Relaxed crystal structures

Mn2RhSn (I-4m2), relaxed in r2SCAN:
{"group": "I-4m2", "cell": {"a": 4.095, "c": 7.508}, "sites": [["Sn", "2a", 0, 0, 0], ["Mn", "2b", 0, 0, 0.5], ["Rh", "2c", 0, 0.5, 0.25], ["Mn", "2d", 0, 0.5, 0.75]]}

Mn3RhIr4 (Cmmm), relaxed in r2SCAN:
{"group": "Cmmm", "cell": {"a": 7.684, "b": 7.437, "c": 3.834}, "sites": [["Mn", "2a", 0, 0, 0], ["Rh", "2b", 0.5, 0, 0], ["Mn", "4h", 0.2563, 0, 0.5], ["Ir", "4e", 0.25, 0.25, 0], ["Ir", "4j", 0, 0.2458, 0.5]]}

Mn3Rh3Ir2 (Cmmm), relaxed in r2SCAN:
{"group": "Cmmm", "cell": {"a": 7.664, "b": 7.417, "c": 3.85}, "sites": [["Mn", "2a", 0, 0, 0], ["Rh", "2b", 0.5, 0, 0], ["Mn", "4h", 0.2563, 0, 0.5], ["Rh", "4e", 0.25, 0.25, 0], ["Ir", "4j", 0, 0.2469, 0.5]]}

Mn5RhIr2 (Cmmm), relaxed in r2SCAN:
{"group": "Cmmm", "cell": {"a": 7.642, "b": 7.411, "c": 3.909}, "sites": [["Rh", "2a", 0, 0, 0], ["Mn", "2b", 0.5, 0, 0], ["Ir", "4h", 0.2635, 0, 0.5], ["Mn", "4e", 0.25, 0.25, 0], ["Mn", "4j", 0, 0.2365, 0.5]]}

Mn3RhPt4 (Cmmm), relaxed in r2SCAN:
{"group": "Cmmm", "cell": {"a": 7.837, "b": 7.619, "c": 3.917}, "sites": [["Mn", "2a", 0, 0, 0], ["Rh", "2b", 0.5, 0, 0], ["Mn", "4h", 0.2625, 0, 0.5], ["Pt", "4e", 0.25, 0.25, 0], ["Pt", "4j", 0, 0.2407, 0.5]]}

Mn3RhPt4 (I4/mmm), relaxed in r2SCAN:
{"group": "I4/mmm", "cell": {"a": 5.544, "c": 7.615}, "sites": [["Rh", "2a", 0, 0, 0], ["Mn", "2b", 0, 0, 0.5], ["Mn", "4c", 0, 0.5, 0], ["Pt", "8f", 0.25, 0.25, 0.25]]}
